Relaxed point defects in BeW4B4 (C2/m)

Each is one defect in a periodic cell, named by the atoms that it adds and removes. Nearby atoms may have rearranged, and its site needn't be the most stable one. Unless it was free, the lattice is the bulk crystal's, which may come from another functional.

One interstitial H atom (B12Be3HW12), relaxed in r2SCAN with the lattice free:
28
Lattice="0 9.5512 0 -4.202 -14.3268 0.0818 -2.5491 0 6.8819" pbc="T T T"
B -0.81 1.588 1.092
B -0.774 4.754 1.106
B -0.774 7.974 1.106
W -2.525 -6.354 1.153
W -2.572 -3.187 1.183
W -2.525 -0.021 1.153
B -1.806 -1.597 2.647
B -1.825 1.588 2.645
B -1.806 4.774 2.647
W -4.294 -7.963 2.735
W -4.301 -11.145 2.761
W -4.301 -4.781 2.761
W -2.487 -0.011 4.196
W -2.487 3.188 4.196
W -2.473 6.364 4.177
B -4.966 -9.546 4.297
B -4.966 -6.38 4.297
B -4.99 -3.187 4.301
W -4.249 -4.789 5.79
W -4.249 -1.586 5.79
W -4.247 1.588 5.795
B -6.039 -12.738 5.861
B -5.978 -9.565 5.86
B -5.978 -6.36 5.86
H -3.931 -3.187 6.66
Be -6.583 -7.963 6.904
Be -2.567 -0.004 6.877
Be -2.567 3.181 6.877
